Relaxed surfaces of K2Si2O5 (P21/c)

Miller indices refer to the conventional cell with roughly a = 9.7 Å, b = 8.4 Å, c = 17.2 Å, beta = 124.4°. A slab's termination, or an adsorbate's site, needn't be the most stable one. Unless it was free, the lattice is the bulk crystal's, which may come from another functional.

A (20-3) slab (80 K, 200 O and 80 Si atoms), relaxed in r2SCAN with the first 84 atoms held:
360
Lattice="8.3764 0 0 0 30.0271 0 0 0 38.601" pbc="T T F"
O 7.068 7.496 16.699
O 4.891 16.893 16.734
O 7.53 22.518 16.726
O 5.686 1.791 16.798
K 1.113 4.517 16.983
K 0.984 9.333 16.976
K 5.172 19.502 17.027
K 5.301 24.318 17.02
O 1.498 27.043 17.205
O 3.342 6.316 17.277
O 0.703 11.942 17.269
O 2.88 21.339 17.304
O 3.057 13.162 17.635
O 0.904 14.641 17.592
O 7.477 28.172 17.609
O 1.216 29.717 17.614
O 5.392 11.873 17.679
Si 4.689 13.277 17.716
K 0.776 19.164 17.697
O 5.153 26.847 17.702
Si 5.841 28.257 17.709
K 5.369 4.163 17.799
Si 0.704 28.183 17.933
Si 1.453 13.131 17.962
Si 6.924 7.406 18.34
Si 7.672 22.381 18.369
K 3.008 16.374 18.503
K 7.601 1.373 18.605
Si 3.687 7.26 18.586
O 2.984 8.664 18.623
Si 2.535 22.307 18.593
O 3.224 23.717 18.6
O 7.473 5.896 18.71
O 5.32 7.375 18.667
O 7.161 20.847 18.688
O 0.9 22.392 18.693
O 7.674 8.595 19.033
O 5.034 14.221 19.025
O 5.496 29.225 18.998
O 6.879 23.521 19.097
K 3.204 1.035 19.275
K 7.393 11.204 19.326
K 7.264 16.02 19.319
K 3.075 26.246 19.282
O 2.691 18.746 19.504
O 3.486 3.644 19.568
O 1.308 13.041 19.603
O 0.846 28.046 19.576
O 1.131 4.864 19.934
O 3.285 6.343 19.891
O 5.088 19.874 19.908
O 2.973 21.419 19.913
O 7.173 3.575 19.978
Si 7.875 4.979 20.015
K 3.412 10.866 19.996
O 7.412 18.549 20.001
Si 6.723 19.96 20.008
K 7.196 25.892 20.098
Si 3.484 19.885 20.232
Si 2.735 4.834 20.261
Si 5.641 29.135 20.639
Si 4.892 14.084 20.668
K 1.18 8.076 20.802
O 1.204 0.367 20.922
Si 1.653 14.009 20.892
O 0.965 15.42 20.899
K 4.964 23.102 20.904
Si 0.501 28.99 20.885
O 5.404 12.549 20.987
O 3.288 14.095 20.992
O 5.092 27.626 21.009
O 7.245 29.105 20.966
O 4.891 0.298 21.332
O 7.53 5.923 21.324
O 7.068 20.928 21.297
O 5.686 15.223 21.396
K 5.172 2.907 21.625
K 5.301 7.723 21.618
K 1.113 17.948 21.581
K 0.984 22.765 21.574
O 1.498 10.448 21.803
O 2.88 4.743 21.902
O 3.342 19.748 21.875
O 0.703 25.373 21.867
O 1.65 0.822 7.202
Si 1.106 2.184 7.68
K 0.621 28.558 7.769
O 7.871 2.269 7.98
O 1.824 3.53 7.968
O 2.568 17.029 7.963
K 1.385 13.337 8.082
O 0.089 15.833 8.143
K 5.002 28.127 8.099
O 5.072 10.254 8.346
O 7.063 26.579 8.349
O 0.988 24.946 8.364
Si 0.95 17.097 8.455
O 0.508 18.59 8.601
K 0.512 22.251 8.689
K 5.221 7.437 8.812
O 6.808 29.9 8.788
O 7.267 12.033 8.967
K 6.327 14.55 8.951
O 3.613 14.743 9.034
Si 7.922 25.509 9.083
O 2.861 26.914 9.14
Si 7.265 1.316 9.187
Si 3.233 16.235 9.228
Si 6.342 10.82 9.314
O 2.705 11.462 9.426
Si 1.927 25.723 9.525
K 0.465 5.102 9.601
Si 3.937 10.517 9.571
K 2.815 19.529 9.562
O 7.161 24.159 9.609
O 7.198 9.473 9.732
O 6.153 2.266 9.963
K 3.429 3.754 9.96
O 4.387 17.147 9.986
O 0.2 1.225 10.239
O 3.578 9.029 10.167
O 1.794 16.557 10.173
K 7.175 19.205 10.336
O 2.566 21.974 10.263
O 0.493 26.182 10.311
O 2.968 6.467 10.355
O 5.193 11.15 10.516
O 1.055 8.395 10.625
O 2.652 24.654 10.551
O 7.139 6.97 10.665
O 4.91 23.281 10.653
Si 7.799 8.394 10.817
O 7.158 21.804 10.841
Si 6.533 23.259 10.834
Si 2.599 7.911 10.877
Si 3.311 23.191 10.934
K 7.542 28.526 10.978
K 0.684 11.412 11.135
K 3.535 13.365 11.179
Si 5.834 2.285 11.584
O 1.189 3.365 11.64
Si 4.718 17.028 11.625
Si 0.441 1.972 11.686
O 5.423 15.55 11.828
Si 1.67 17.116 11.766
O 1.122 18.586 11.843
O 4.929 0.936 11.874
K 3.854 26.979 11.87
O 5.08 3.585 12.044
O 5.537 18.26 12.15
O 6.866 24.122 12.208
O 7.294 2.068 12.325
O 7.564 9.162 12.267
O 3.212 16.893 12.295
K 5.127 6.124 12.371
K 1.036 21.183 12.414
O 2.898 8.009 12.504
O 1.408 13.457 12.639
O 3.138 23.063 12.586
O 1.24 0.922 12.662
O 0.752 16.107 12.656
K 0.87 25.61 12.785
O 0.959 28.213 12.853
O 5.716 28.599 12.916
K 5.303 10.829 13.023
Si 4.833 29.889 13.099
K 0.824 5.625 13.161
O 7.331 14.303 13.185
Si 5.748 14.689 13.212
K 5.311 20.749 13.153
Si 0.552 14.596 13.284
O 3.267 29.412 13.258
O 4.903 13.38 13.378
Si 1.638 29.531 13.37
K 3.114 2.878 13.711
Si 6.76 23.906 13.834
Si 2.544 8.733 13.941
Si 7.739 8.853 13.88
K 7.512 17.947 14.021
Si 3.609 23.804 13.982
O 6.942 7.421 14.092
O 3.025 10.218 14.098
O 7.62 22.514 14.119
O 3.199 25.322 14.055
O 0.934 8.477 14.173
O 5.208 23.487 14.187
O 5.12 0.791 14.437
O 5.54 15.814 14.408
O 7.333 25.128 14.639
O 7.159 10.029 14.744
K 7.399 27.808 14.749
K 2.81 12.698 14.803
K 3.2 17.699 14.814
K 7.283 2.64 14.876
O 2.737 5.186 14.921
O 0.858 14.711 14.92
O 3.501 20.3 14.949
O 1.288 29.711 14.979
O 3.277 7.831 15.114
O 2.89 22.953 15.2
O 6.964 20.214 15.313
O 7.658 5.183 15.355
Si 6.772 6.472 15.43
Si 7.815 21.529 15.426
O 5.187 6.067 15.469
O 1.031 21.139 15.458
K 3.42 27.477 15.507
Si 3.576 6.301 15.634
K 7.199 12.48 15.558
Si 2.638 21.391 15.667
Si 5.647 15.703 16.049
Si 4.907 0.65 16.061
Si 1.662 0.591 16.295
Si 0.502 15.571 16.282
K 1.023 24.678 16.328
O 3.3 0.645 16.374
O 0.98 2.002 16.367
K 5.003 9.609 16.421
O 5.098 14.202 16.425
O 7.249 15.676 16.392
O 1.193 16.981 16.352
O 5.41 29.14 16.39
K 0.815 2.63 22.18
O 5.168 10.237 22.234
O 7.488 11.594 22.227
O 1.222 13.127 22.211
O 5.381 25.285 22.249
O 3.061 26.591 22.209
O 0.91 28.065 22.176
Si 5.85 11.648 22.306
K 5.211 17.589 22.273
Si 4.69 26.696 22.319
Si 0.719 11.59 22.54
Si 1.459 26.564 22.552
Si 6.826 20.875 22.934
Si 7.765 5.938 22.967
K 3.011 29.787 23.043
O 0.999 6.172 23.132
K 7.608 14.789 23.094
O 5.219 21.127 23.143
Si 2.583 5.767 23.171
O 3.47 7.056 23.246
Si 3.627 20.737 23.175
O 2.776 22.052 23.288
O 7.079 19.314 23.4
O 7.465 4.409 23.487
O 5.477 12.556 23.622
O 6.926 7.053 23.68
K 3.094 9.599 23.725
O 7.689 21.966 23.651
O 5.046 27.556 23.681
K 7.388 24.567 23.787
K 6.998 29.568 23.798
O 2.971 2.211 23.856
K 3.21 14.458 23.852
O 3.144 17.138 23.962
O 0.932 11.449 24.163
O 1.352 26.453 24.193
O 5.122 3.762 24.428
O 1.02 18.779 24.414
O 7.213 2.021 24.503
O 2.754 4.818 24.509
O 7.387 16.945 24.546
O 3.432 19.753 24.482
Si 7.797 18.462 24.619
K 3.323 24.319 24.58
Si 3.551 3.387 24.721
Si 6.732 3.506 24.66
Si 2.572 18.36 24.767
K 7.302 9.362 24.89
Si 5.826 12.735 25.231
O 0.715 28.886 25.223
O 7.456 12.855 25.343
Si 4.74 27.67 25.317
K 5.012 6.614 25.44
K 1.122 21.517 25.448
Si 1.56 27.577 25.389
O 3.143 27.963 25.416
Si 0.645 12.378 25.502
K 1.115 1.41 25.578
O 1.528 13.667 25.685
O 5.147 14.053 25.748
K 5.058 16.657 25.816
O 5.428 11.317 25.939
O 4.94 26.159 25.945
O 7.327 19.204 26.015
O 5.596 28.809 25.962
O 7.087 4.231 26.097
K 0.938 6.115 26.23
K 5.224 21.083 26.187
O 3.376 3.077 26.334
O 3.105 10.171 26.276
O 7.4 25.373 26.306
O 2.678 18.145 26.392
O 1.348 24.006 26.451
O 0.891 8.654 26.557
O 0.741 11.303 26.727
K 8.042 15.287 26.731
O 5.311 23.68 26.758
Si 5.859 25.151 26.835
O 1.235 26.716 26.773
Si 4.63 10.267 26.915
O 5.377 8.875 26.961
Si 1.646 9.955 27.017
Si 0.53 25.238 26.976
K 7.724 28.902 27.422
K 4.872 0.827 27.466
K 3.353 13.74 27.623
Si 6.787 4.328 27.724
Si 7.5 19.075 27.667
Si 3.61 3.845 27.784
Si 2.345 19.007 27.767
O 2.969 20.462 27.76
O 2.951 5.27 27.936
O 0.721 18.985 27.948
O 5.243 3.844 27.976
O 6.84 17.613 28.049
O 1.005 1.089 28.085
O 7.156 5.772 28.246
O 4.681 16.085 28.29
O 6.754 20.293 28.338
K 2.986 23.062 28.265
O 7.766 3.21 28.434
O 4.388 11.014 28.362
O 5.982 25.71 28.428
K 7.617 8.485 28.641
O 1.965 9.974 28.638
O 0.199 25.119 28.614
O 3.009 2.766 28.869
Si 8.126 1.722 29.03
K 4.653 7.137 29
O 2.973 18.107 28.992
K 7.003 22.738 29.039
Si 6.115 16.544 29.076
O 6.893 0.777 29.175
Si 2.154 1.42 29.287
Si 3.077 10.923 29.414
Si 7.421 26.032 29.373
O 7.05 15.353 29.461
Si 3.734 16.757 29.517
O 3.079 0.206 29.634
O 7.801 27.524 29.567
K 2.139 27.716 29.65
K 1.033 4.803 29.789
O 2.619 12.367 29.813
K 4.7 20.015 29.912
O 4.696 23.676 30
Si 5.138 25.17 30.146
O 5.176 17.321 30.237
O 0.884 1.986 30.255
O 2.875 15.688 30.251
K 0.814 14.139 30.502
O 4.277 26.433 30.458
K 5.573 28.929 30.519
O 6.012 8.709 30.633
O 3.683 9.971 30.621
O 6.756 25.237 30.638
K 4.81 13.709 30.832
Si 5.294 10.055 30.921
O 5.838 11.418 31.399

A (10-1) slab (32 K, 80 O and 32 Si atoms), relaxed in r2SCAN with the first 72 atoms held:
144
Lattice="8.3764 0 0 0 14.197 0 0 0 34.0369" pbc="T T F"
O 1.216 4.015 12.643
O 3.285 11.047 12.642
K 1.18 12.982 12.943
K 7.601 5.928 13.035
O 1.498 1.353 13.122
O 7.477 2.551 13.138
Si 5.841 2.664 13.205
O 3.486 8.389 13.211
O 1.131 9.662 13.162
Si 7.875 9.796 13.201
Si 0.704 2.666 13.441
Si 2.735 9.738 13.481
O 7.173 8.456 13.621
O 5.153 1.327 13.655
K 3.204 5.825 13.779
K 5.301 12.911 13.829
O 5.496 3.998 14.111
O 7.53 11.114 14.134
O 0.846 3.069 15.04
O 2.88 10.185 15.063
K 3.075 1.271 15.345
K 5.172 8.357 15.396
O 3.224 12.855 15.519
O 1.204 5.726 15.553
Si 5.641 4.444 15.693
Si 7.672 11.516 15.733
Si 0.501 4.386 15.973
O 7.245 4.521 16.012
O 4.891 5.794 15.963
Si 2.535 11.518 15.969
O 0.9 11.631 16.036
K 0.776 8.254 16.139
O 6.879 12.83 16.053
K 7.196 1.201 16.231
O 5.092 3.136 16.532
O 7.161 10.168 16.532
O 0.904 3.941 17.505
O 2.973 11.106 17.505
K 3.008 5.876 17.805
K 4.964 13.019 17.898
O 3.057 2.556 18.025
O 2.691 8.444 17.984
O 5.088 9.642 18.001
O 0.703 1.283 18.074
Si 4.689 2.69 18.064
Si 6.723 9.755 18.068
Si 1.453 2.633 18.343
Si 3.484 9.757 18.304
O 5.392 1.35 18.484
O 7.412 8.419 18.518
K 0.984 12.917 18.641
K 7.264 5.806 18.692
O 5.034 4.008 18.997
O 7.068 11.089 18.974
O 1.308 3.079 19.926
O 3.342 10.16 19.903
K 1.113 8.362 20.208
K 7.393 1.251 20.258
O 0.965 5.749 20.382
O 2.984 12.818 20.416
Si 4.892 4.41 20.596
Si 6.924 11.535 20.556
Si 1.653 4.412 20.832
Si 3.687 11.477 20.836
O 7.674 12.885 20.826
O 3.288 4.526 20.898
O 5.686 5.724 20.915
O 5.32 11.612 20.875
K 3.412 1.149 21.002
K 5.369 8.292 21.094
O 5.404 3.062 21.394
O 7.473 10.227 21.394
O 2.36 11.412 7.449
O 2.607 2.989 7.695
O 4.641 10.103 7.727
Si 3.003 10.042 7.767
O 0.311 4.31 7.952
K 2.341 6.024 8.058
O 2.342 8.67 8.079
K 4.298 13.168 8.136
Si 1.026 2.973 8.289
O 0.397 1.563 8.516
K 6.91 5.915 8.708
K 0.982 13.167 8.797
Si 3.482 2.773 9.054
Si 5.504 9.83 9.109
O 6.251 8.462 9.221
O 4.122 1.367 9.277
O 6.508 11.133 9.346
O 4.526 4.016 9.351
O 2.053 3.22 10.041
K 0.592 8.499 10.104
K 6.921 1.214 10.262
O 4.273 10.073 10.263
O 3.005 12.511 10.465
O 1.09 5.756 10.616
Si 4.894 4.423 10.928
Si 6.886 11.658 10.877
O 7.832 12.905 10.915
O 5.933 5.574 11.069
Si 1.845 4.499 11.168
Si 3.908 11.427 11.153
O 3.419 4.79 11.54
O 5.406 12.036 11.505
K 3.475 0.741 11.625
K 5.363 7.986 11.629
O 5.363 3.026 11.666
O 7.442 10.309 11.68
O 1.175 4.05 22.371
K 7.663 6.336 22.412
O 3.254 10.964 22.357
K 1.175 13.287 22.408
O 7.607 2.286 22.497
O 1.217 9.237 22.532
Si 6.034 2.578 22.869
Si 8.096 9.847 22.883
O 1.744 1.503 22.968
Si 0.706 2.654 23.109
O 3.644 8.368 23.122
Si 2.698 9.615 23.16
O 5.278 1.32 23.421
O 7.194 8.763 23.571
K 2.733 5.863 23.775
O 0.085 11.201 23.774
K 4.78 12.774 23.933
O 6.241 3.857 23.996
O 0.338 3.061 24.686
O 2.319 10.141 24.691
O 8.31 5.709 24.76
O 2.063 12.812 24.816
Si 1.316 11.443 24.928
Si 7.67 4.303 24.982
K 5.17 8.107 25.24
K 2.722 1.162 25.329
O 4.585 5.514 25.521
Si 5.215 4.104 25.747
K 0.11 8.105 25.9
K 6.53 1.053 25.979
O 6.53 12.603 25.958
O 4.499 2.766 26.085
O 6.796 4.088 26.341
O 0.453 11.171 26.31
Si 7.192 11.232 26.27
O 6.548 9.862 26.588

A (10-1) slab (48 K, 120 O and 48 Si atoms), relaxed in r2SCAN with the first 72 atoms held:
216
Lattice="8.3764 0 0 0 14.197 0 0 0 43.7617" pbc="T T F"
O 0.904 3.941 17.505
O 2.973 11.106 17.505
K 3.008 5.876 17.805
K 4.964 13.019 17.898
O 3.057 2.556 18.025
O 2.691 8.444 17.984
O 5.088 9.642 18.001
O 0.703 1.283 18.074
Si 4.689 2.69 18.064
Si 6.723 9.755 18.068
Si 1.453 2.633 18.343
Si 3.484 9.757 18.304
O 5.392 1.35 18.484
O 7.412 8.419 18.518
K 0.984 12.917 18.641
K 7.264 5.806 18.692
O 5.034 4.008 18.997
O 7.068 11.089 18.974
O 1.308 3.079 19.926
O 3.342 10.16 19.903
K 1.113 8.362 20.208
K 7.393 1.251 20.258
O 0.965 5.749 20.382
O 2.984 12.818 20.416
Si 4.892 4.41 20.596
Si 6.924 11.535 20.556
Si 1.653 4.412 20.832
Si 3.687 11.477 20.836
O 7.674 12.885 20.826
O 3.288 4.526 20.898
O 5.686 5.724 20.915
O 5.32 11.612 20.875
K 3.412 1.149 21.002
K 5.369 8.292 21.094
O 5.404 3.062 21.394
O 7.473 10.227 21.394
O 1.216 4 22.368
O 3.285 11.032 22.367
K 1.18 12.967 22.668
O 1.498 1.338 22.847
K 7.601 5.913 22.76
O 7.477 2.536 22.863
Si 5.841 2.65 22.93
O 3.486 8.374 22.936
O 1.131 9.647 22.887
Si 7.875 9.782 22.926
Si 0.704 2.652 23.166
Si 2.735 9.724 23.206
O 7.173 8.441 23.346
O 5.153 1.313 23.38
K 3.204 5.811 23.503
K 5.301 12.897 23.554
O 5.496 3.983 23.836
O 7.53 11.099 23.859
O 0.846 3.054 24.765
O 2.88 10.17 24.788
K 3.075 1.257 25.07
K 5.172 8.343 25.121
O 3.224 12.84 25.244
O 1.204 5.712 25.278
Si 5.641 4.429 25.418
Si 7.672 11.502 25.458
Si 0.501 4.372 25.698
O 7.245 4.506 25.737
O 4.891 5.779 25.688
Si 2.535 11.504 25.694
O 0.9 11.617 25.761
O 6.879 12.815 25.777
K 0.776 8.24 25.864
K 7.196 1.186 25.956
O 5.092 3.121 26.257
O 7.161 10.153 26.257
O 2.848 3.078 7.597
O 4.794 9.88 7.64
O 0.575 4.499 7.755
O 2.733 11.596 7.844
K 2.485 6.306 7.961
K 4.66 13.285 8.006
Si 1.237 3.133 8.087
Si 3.221 10.156 8.19
O 0.54 1.757 8.313
O 2.351 8.865 8.36
K 7.202 5.987 8.858
K 1.208 13.402 8.862
Si 3.628 2.826 9.013
Si 5.635 9.87 9.035
O 6.512 11.25 9.242
O 4.173 1.38 9.265
O 4.725 4.004 9.384
O 6.347 8.562 9.494
O 2.214 3.342 9.915
O 4.146 10.298 9.91
K 6.965 1.581 10.011
K 0.597 8.66 10.24
O 1.17 5.843 10.513
O 7.586 13.279 10.644
Si 6.813 11.922 10.731
O 2.726 12.456 10.944
Si 4.988 4.456 10.971
Si 1.972 4.598 11.03
O 6.09 5.546 11.147
Si 3.849 11.396 11.174
O 5.313 12.116 11.402
O 3.513 4.983 11.479
O 7.565 10.75 11.613
K 3.582 0.737 11.693
O 5.29 3.022 11.739
K 4.991 7.897 11.669
O 1.314 3.955 12.395
O 3.65 10.447 12.488
K 0.879 13.063 12.737
K 7.922 6.106 12.892
O 7.517 2.707 13.081
O 1.126 9.941 13.081
Si 7.856 10.037 13.069
O 1.489 1.359 13.162
Si 5.886 2.688 13.244
Si 0.751 2.73 13.348
O 7.141 8.656 13.302
Si 2.671 9.624 13.519
O 3.068 8.108 13.576
O 5.319 1.328 13.796
K 5.275 12.911 14.028
O 5.476 4.021 14.126
K 3.1 5.619 14.052
O 7.478 11.219 14.159
O 0.966 3.253 14.917
O 2.921 10.302 15.002
K 3.049 1.322 15.385
K 5.202 8.361 15.372
O 3.196 12.932 15.601
Si 5.646 4.432 15.71
O 1.068 5.836 15.658
Si 7.67 11.539 15.768
Si 0.483 4.418 15.985
O 7.237 4.373 16.042
O 4.961 5.808 16.021
Si 2.531 11.562 15.98
K 0.849 8.345 16.128
O 0.898 11.607 16.052
K 7.188 1.23 16.226
O 6.903 12.85 16.151
O 5.037 3.138 16.525
O 7.149 10.167 16.524
O 0.849 3.924 27.237
O 2.961 11.092 27.238
K 3 5.832 27.536
O 2.715 8.409 27.611
K 5.037 12.914 27.634
O 0.773 1.254 27.741
O 3.049 2.689 27.72
O 5.086 9.652 27.709
Si 4.671 2.645 27.777
Si 6.72 9.698 27.782
Si 3.482 9.72 27.994
O 5.256 1.226 28.104
Si 1.458 2.63 28.052
O 7.384 8.327 28.161
K 7.237 5.74 28.376
K 1.014 12.898 28.389
O 5.154 3.809 28.845
O 7.11 10.957 28.759
O 1.288 3.041 29.635
O 3.29 10.04 29.603
K 7.288 1.443 29.71
K 1.087 8.348 29.734
O 1.131 5.734 29.966
Si 6.86 11.635 30.243
O 7.256 13.151 30.186
Si 4.939 4.332 30.414
Si 1.698 4.374 30.518
O 2.953 12.603 30.46
O 5.677 5.703 30.6
O 3.328 4.355 30.681
Si 3.668 11.222 30.693
O 5.315 11.318 30.681
K 3.733 0.956 30.869
K 5.068 8.196 31.024
O 7.838 10.812 31.274
O 5.502 3.107 31.366
O 1.101 4.04 32.023
K 7.77 6.325 32.069
O 3.376 10.509 32.149
K 0.803 13.362 32.093
O 7.701 2.079 32.282
O 1.125 9.144 32.36
O 1.902 1.517 32.614
Si 8.037 9.863 32.587
Si 6.161 2.464 32.732
Si 0.8 2.606 32.791
O 6.914 8.804 32.818
Si 2.625 9.337 33.031
O 3.398 7.98 33.117
O 5.358 1.219 33.249
K 4.786 12.599 33.521
O 6.402 3.72 33.847
K 2.777 5.481 33.75
O 8.335 10.961 33.852
O 2.159 12.697 34.268
O 0.537 3.058 34.378
O 8.361 5.682 34.497
O 2.323 10.009 34.52
Si 7.816 4.236 34.749
Si 1.447 11.389 34.727
K 3.014 1.075 34.904
K 5.396 7.857 34.9
O 4.728 5.305 35.449
O 6.539 12.394 35.402
Si 7.409 11.103 35.571
Si 5.425 3.929 35.675
K 6.673 0.756 35.801
K 0.472 7.974 35.756
O 6.921 9.663 35.917
O 4.763 2.563 36.006
O 0.606 11.379 36.122
O 7.036 3.984 36.165

A (31-2) slab (64 K, 160 O and 64 Si atoms), relaxed in r2SCAN with the first 162 atoms held:
288
Lattice="16.4839 0 0 3.7018 23.7206 0 0 0 30.5146" pbc="T T F"
K 9.882 0.307 12.114
Si 1.006 4.653 12.054
O 9.433 16.626 12.098
O 5.581 0.115 12.242
O 15.3 9.517 12.228
O 17.771 10.678 12.188
O 11.183 3.736 12.259
K 4.711 4.714 12.268
O 8.896 4.998 12.257
O 15.546 12.142 12.343
K 3.247 12.426 12.331
O 13.259 13.405 12.34
O 6.671 6.462 12.411
O 9.142 7.624 12.371
O 18.861 17.025 12.357
O 15.01 0.515 12.501
Si 6.952 12.487 12.545
K 14.56 16.834 12.486
Si 13.466 0.368 12.731
Si 18.145 18.463 12.672
Si 8.183 6.359 12.825
Si 4.653 1.32 12.856
O 12.717 1.794 13.022
O 5.979 11.227 12.972
O 8.453 12.382 12.991
O 16.611 18.346 12.969
O 7.617 19.722 13.04
K 11.781 6.409 13.131
K 2.389 8.425 13.121
O 6.218 13.852 13.085
O 3.883 15.038 13.075
O 11.824 17.467 13.1
K 12.405 20.401 13.118
Si 14.665 13.236 13.184
K 5.222 18.646 13.199
O 9.725 21.444 13.252
O 14.153 7.423 13.391
O 3.329 0.601 13.527
O 15.446 14.561 13.484
Si 11.771 2.998 13.607
K 0.59 1.691 13.652
O 1.139 4.558 13.695
Si 14.882 8.786 13.653
K 10.628 13.638 13.746
O 5.454 2.296 13.789
K 9.557 10.083 13.811
O 14.731 21.425 13.768
Si 5.304 14.934 13.904
O 19.047 19.162 13.862
K 19.595 22.03 13.905
Si 8.414 20.723 13.95
O 16.857 23.119 14.03
O 4.739 9.159 14.073
O 6.032 16.297 14.166
O 10.461 2.276 14.305
K 7.78 3.319 14.439
K 14.963 5.075 14.358
Si 5.521 10.485 14.373
K 17.797 15.296 14.436
K 8.405 17.312 14.426
O 12.569 3.999 14.517
O 8.362 6.254 14.457
O 16.303 8.682 14.482
O 13.967 9.869 14.472
O 7.469 21.927 14.534
O 3.575 5.374 14.588
O 11.733 11.339 14.566
O 14.207 12.494 14.585
Si 12.003 17.361 14.732
Si 15.533 22.401 14.7
Si 6.72 23.353 14.826
Si 2.041 5.258 14.885
Si 13.234 11.233 15.012
K 5.626 6.887 15.071
O 13.515 17.258 15.146
O 5.176 23.206 15.056
O 1.325 6.695 15.199
O 6.927 10.316 15.217
K 16.939 11.294 15.226
O 4.64 11.579 15.214
O 11.044 16.097 15.186
O 4.885 14.204 15.328
O 11.29 18.722 15.3
K 15.474 19.007 15.289
O 9.003 19.985 15.298
O 14.604 23.606 15.315
O 2.415 13.042 15.369
K 10.304 23.414 15.443
O 10.753 7.095 15.459
Si 19.179 19.068 15.503
Si 10.187 1.323 15.629
Si 9.209 6.948 15.689
Si 16.88 7.9 15.814
Si 3.926 12.939 15.783
O 8.652 1.206 15.927
O 18.206 17.807 15.929
O 4.197 18.962 15.949
O 16.143 2.581 15.998
O 8.46 8.374 15.98
O 18.446 20.432 16.043
O 16.11 21.619 16.033
O 3.866 0.326 16.057
K 4.447 3.261 16.075
K 7.524 12.989 16.089
K 14.616 15.005 16.078
Si 10.408 19.816 16.142
K 13.748 1.505 16.157
O 1.766 4.304 16.21
O 9.897 14.004 16.348
O 11.19 21.141 16.442
O 15.556 7.182 16.485
K 12.818 8.271 16.61
Si 7.515 9.578 16.564
Si 10.625 15.367 16.611
O 6.773 4.284 16.726
O 17.682 8.876 16.746
O 13.367 11.138 16.653
K 6.372 20.218 16.704
O 11.088 2.022 16.819
K 5.301 16.663 16.768
Si 16.94 3.582 16.908
K 11.637 4.889 16.863
Si 17.532 21.514 16.862
O 8.899 5.979 16.988
O 16.967 15.739 17.031
O 18.26 22.877 17.124
O 6.205 8.856 17.263
K 10.707 11.655 17.316
Si 17.748 17.065 17.331
K 0.447 0.171 17.384
K 3.524 9.899 17.397
O 4.105 12.834 17.415
O 12.046 15.262 17.44
O 9.711 16.449 17.429
K 13.54 21.876 17.394
O 15.995 4.786 17.492
O 8.312 10.579 17.475
O 15.803 11.954 17.545
O 7.476 17.919 17.524
O 9.951 19.074 17.543
Si 4.045 0.221 17.689
Si 7.575 5.26 17.658
Si 15.246 6.212 17.784
Si 14.268 11.838 17.843
O 13.702 6.065 18.013
K 17.853 13.467 18.029
Si 8.977 17.813 17.97
O 5.556 0.118 18.103
O 6.787 22.677 18.144
K 7.516 1.866 18.247
O 13.552 13.275 18.157
O 2.67 16.896 18.174
K 12.682 17.874 18.183
O 16.867 18.159 18.172
O 3.331 1.582 18.258
O 1.044 2.844 18.256
O 6.646 6.465 18.273
O 14.642 19.623 18.327
O 17.113 20.784 18.286
K 2.345 6.274 18.401
O 6.497 13.675 18.417
Si 11.221 1.927 18.46
O 12.657 16.679 8.442
O 15.421 15.871 8.483
O 16.886 20.111 8.739
K 10.394 2.002 8.761
K 17.315 17.405 8.852
O 12.431 19.49 9.003
Si 17.829 21.256 9.103
K 11.332 21.764 9.096
Si 14.057 16.143 9.189
O 17.546 22.792 9.227
O 3.504 18.21 9.271
O 19.383 20.916 9.419
O 14.831 23.27 9.365
O 6.416 17.767 9.496
Si 12.52 17.999 9.465
O 13.013 1.55 9.57
Si 12.535 0.067 9.868
O 10.016 7.375 9.893
K 16.394 13.65 9.862
K 15.716 0.984 10.029
O 10.324 4.747 10.036
Si 11.032 6.182 9.998
K 14.602 20.609 10.041
O 16.04 10.931 10.102
K 9.669 11.568 10.081
O 14.014 17.574 10.143
Si 4.985 17.897 10.067
O 12.559 6.246 10.171
O 13.741 14.863 10.187
Si 3.224 19.524 10.23
O 11.719 12.986 10.271
O 1.913 0.618 10.428
O 8.207 9.317 10.469
O 11.317 17.687 10.562
O 9.163 21.687 10.636
K 8.801 19.031 10.65
O 2.586 14.831 10.779
O 4.738 19.451 10.85
K 13.621 3.716 10.88
K 15.185 7.091 10.863
O 9.123 2.568 10.98
Si 9.491 8.578 11.018
Si 12.549 14.086 11.011
K 7.353 15.773 10.961
Si 2.456 1.888 11.105
O 4.643 16.678 11.123
K 6.68 21.916 11.062
K 12.952 10.764 11.24
O 18.534 19.4 11.319
Si 9.772 3.91 11.412
K 5.972 8.682 11.413
O 10.725 9.488 11.406
O 3.973 2.111 11.528
O 1.494 3.047 11.528
O 2.046 5.701 11.499
O 16.374 23.395 11.476
O 15.935 4.676 11.702
Si 16.264 10.795 11.67
O 11.653 15.273 11.704
Si 3.309 15.841 11.722
O 11.546 22.447 11.651
Si 9.967 22.364 11.844
Si 10.984 16.737 11.856
Si 5.962 7.937 18.67
Si 4.945 13.563 18.658
O 12.776 1.905 18.813
Si 12.62 14.459 18.793
O 4.276 15.027 18.811
Si 16.149 19.506 18.844
O 4.383 7.853 18.864
O 10.181 0.879 19.015
O 10.734 3.533 18.987
O 8.254 4.469 18.987
O 16.039 6.905 19.039
Si 2.456 2.671 19.103
O 5.204 20.813 19.109
K 9.958 21.619 19.102
O 13.88 10.901 19.196
K 19.461 19.537 19.275
Si 9.771 4.692 19.41
O 11.287 13.623 19.391
O 3.105 4.012 19.535
K 9.249 8.385 19.452
Si 3.38 16.215 19.504
Si 6.438 21.723 19.497
K 15.09 2.864 19.634
K 8.576 14.527 19.553
O 11.191 10.85 19.665
O 13.343 15.47 19.735
K 17.228 23.21 19.652
O 6.766 8.614 19.878
K 7.128 11.27 19.864
O 4.612 12.614 19.953
O 7.722 20.984 20.046
O 10.315 5.962 20.087
O 4.21 17.314 20.244
O 16.152 0.334 20.343
Si 12.705 10.777 20.284
O 18.673 15.438 20.328
Si 10.945 12.403 20.448
O 18.399 12.726 20.372
K 6.26 18.733 20.434
O 16.373 19.37 20.413
Si 1.195 0.398 20.516
O 1.904 1.834 20.478
K 12.995 5.596 20.485
K 17.811 9.691 20.473
Si 16.176 6.513 20.647
O 5.913 22.926 20.622
K 16.02 16.65 20.653
O 15.698 5.03 20.945
Si 3.41 12.302 21.05
O 9.513 12.534 21.018
O 1.098 7.03 21.15
O 13.03 9.385 21.096
O 12.426 12.091 21.244
O 14.867 7.509 21.287
Si 18.356 14.157 21.326
K 4.598 8.536 21.419
Si 14.584 9.045 21.411
O 3.498 10.81 21.512
K 15.098 12.896 21.663
K 1.834 4.579 21.754
O 15.528 10.19 21.776
O 16.993 14.43 22.032
O 3.273 13.621 22.072
